Relaxed structures: Fm-3m RbH(100) on C2/m Ga2O3(100)

2 cells of RbH(100) on 2 of Ga2O3(100), with [010] along [001]; the film is strained by +2.0% and −2.6% in the plane and +0.2% along its normal. The learned potential PET-MAD placed the film on the substrate, for up to three pairs of terminations. DFT then relaxed up to 6 Å on each side of the interface, with the rest of the substrate held and the rest of the film rigid, and the same atoms of each slab alone.

The interface (32 Ga, 14 H, 48 O and 14 Rb atoms), relaxed in r2SCAN+rVV10:
108
Lattice="0 5.807 0 -6.0793 0 0 0 0 56" pbc="T T F"
O -4.562 1.219 6.61
O -1.522 1.219 6.61
O -4.56 4.522 6.629
O -1.52 4.522 6.629
Ga -3.042 5.777 6.887
Ga -0.002 5.777 6.887
Ga -4.56 2.866 7.488
Ga -1.52 2.866 7.488
O -3.04 2.854 8.55
O 0 2.854 8.55
O -3.04 5.8 8.778
O 0 5.8 8.778
Ga -4.559 5.769 9.793
Ga -1.52 5.769 9.793
Ga -3.042 2.958 10.499
Ga -0.002 2.958 10.499
O -4.561 4.153 10.634
O -1.522 4.153 10.634
O -4.561 1.573 10.703
O -1.521 1.573 10.703
O -3.04 2.749 12.522
O 0 2.749 12.522
O -3.04 0.141 12.61
O 0 0.141 12.61
Ga -4.559 1.353 12.69
Ga -1.52 1.353 12.69
Ga -3.04 4.341 13.498
Ga 0 4.341 13.498
O -4.559 4.299 14.537
O -1.52 4.299 14.537
O -4.559 1.485 14.62
O -1.52 1.485 14.62
Ga -3.04 1.442 15.659
Ga 0 1.442 15.659
Ga -4.559 4.431 16.467
Ga -1.52 4.431 16.467
O -3.04 5.643 16.547
O 0 5.643 16.547
O -3.04 3.035 16.635
O 0 3.035 16.635
O -4.559 4.206 18.464
O -1.52 4.206 18.464
O -4.559 1.599 18.552
O -1.52 1.599 18.552
Ga -3.04 2.811 18.632
Ga 0 2.811 18.632
Ga -4.559 5.799 19.439
Ga -1.52 5.799 19.439
O -3.04 5.756 20.478
O 0 5.756 20.478
O -3.04 2.943 20.562
O 0 2.943 20.562
Ga -4.559 2.9 21.601
Ga -1.52 2.9 21.601
Ga -3.04 0.081 22.408
Ga 0 0.081 22.408
O -4.559 1.293 22.488
O -1.52 1.293 22.488
O -4.559 4.492 22.576
O -1.52 4.492 22.576
O -6.064 5.667 24.4
O -3.054 5.667 24.401
O -6.063 3.067 24.476
O -3.054 3.068 24.478
Ga -4.559 4.282 24.58
Ga -1.518 4.258 24.562
Ga -6.025 1.459 25.35
Ga -3.092 1.459 25.351
O -1.518 1.432 26.281
O -4.559 1.436 26.463
O -4.56 4.376 26.537
O -1.516 4.381 26.481
Ga -3.015 4.364 27.544
Ga -0.021 4.364 27.553
Ga -1.519 1.451 28.12
O -2.977 0.157 28.508
O -0.059 0.159 28.512
Ga -4.557 1.456 28.521
O -2.976 2.753 28.488
O -0.06 2.751 28.491
H -4.549 1.467 30.228
Rb -4.492 4.374 30.738
Rb -1.46 1.478 31.249
H -1.569 4.377 31.651
H -1.34 1.476 34.323
Rb -4.372 1.474 34.42
H -4.44 4.378 34.382
Rb -1.375 4.379 34.399
H -4.373 1.479 37.368
Rb -1.333 1.479 37.368
Rb -4.373 4.383 37.368
H -1.333 4.383 37.368
Rb -4.373 1.479 40.355
H -1.333 1.479 40.355
H -4.373 4.383 40.355
Rb -1.333 4.383 40.355
H -4.373 1.479 43.343
Rb -1.333 1.479 43.343
Rb -4.373 4.383 43.343
H -1.333 4.383 43.343
Rb -4.362 1.487 46.326
H -1.337 1.481 46.342
H -4.376 4.385 46.342
Rb -1.323 4.391 46.326
H -4.381 1.472 49.236
H -1.341 4.375 49.236
Rb -1.335 1.476 49.313
Rb -4.375 4.38 49.313

The strained slab of Fm-3m RbH(100) alone (14 H and 14 Rb atoms), relaxed in r2SCAN+rVV10:
28
Lattice="0 5.807 0 -6.0793 0 0 0 0 32" pbc="T T F"
Rb -1.273 1.493 7.039
H -4.335 1.478 7.127
Rb -4.331 4.383 7.056
H -1.3 4.388 7.132
Rb -4.302 1.49 10.041
H -1.27 1.489 10.027
H -4.303 4.395 10.024
Rb -1.26 4.39 10.051
H -4.304 1.487 13.017
Rb -1.264 1.487 13.017
Rb -4.304 4.39 13.017
H -1.264 4.39 13.017
Rb -4.304 1.487 16.004
H -1.264 1.487 16.004
H -4.304 4.39 16.004
Rb -1.264 4.39 16.004
H -4.304 1.487 18.991
Rb -1.264 1.487 18.991
Rb -4.304 4.39 18.991
H -1.264 4.39 18.991
Rb -4.294 1.494 21.975
H -1.268 1.489 21.99
H -4.308 4.392 21.99
Rb -1.254 4.398 21.975
H -4.312 1.479 24.884
H -1.272 4.383 24.884
Rb -1.266 1.484 24.961
Rb -4.306 4.387 24.961
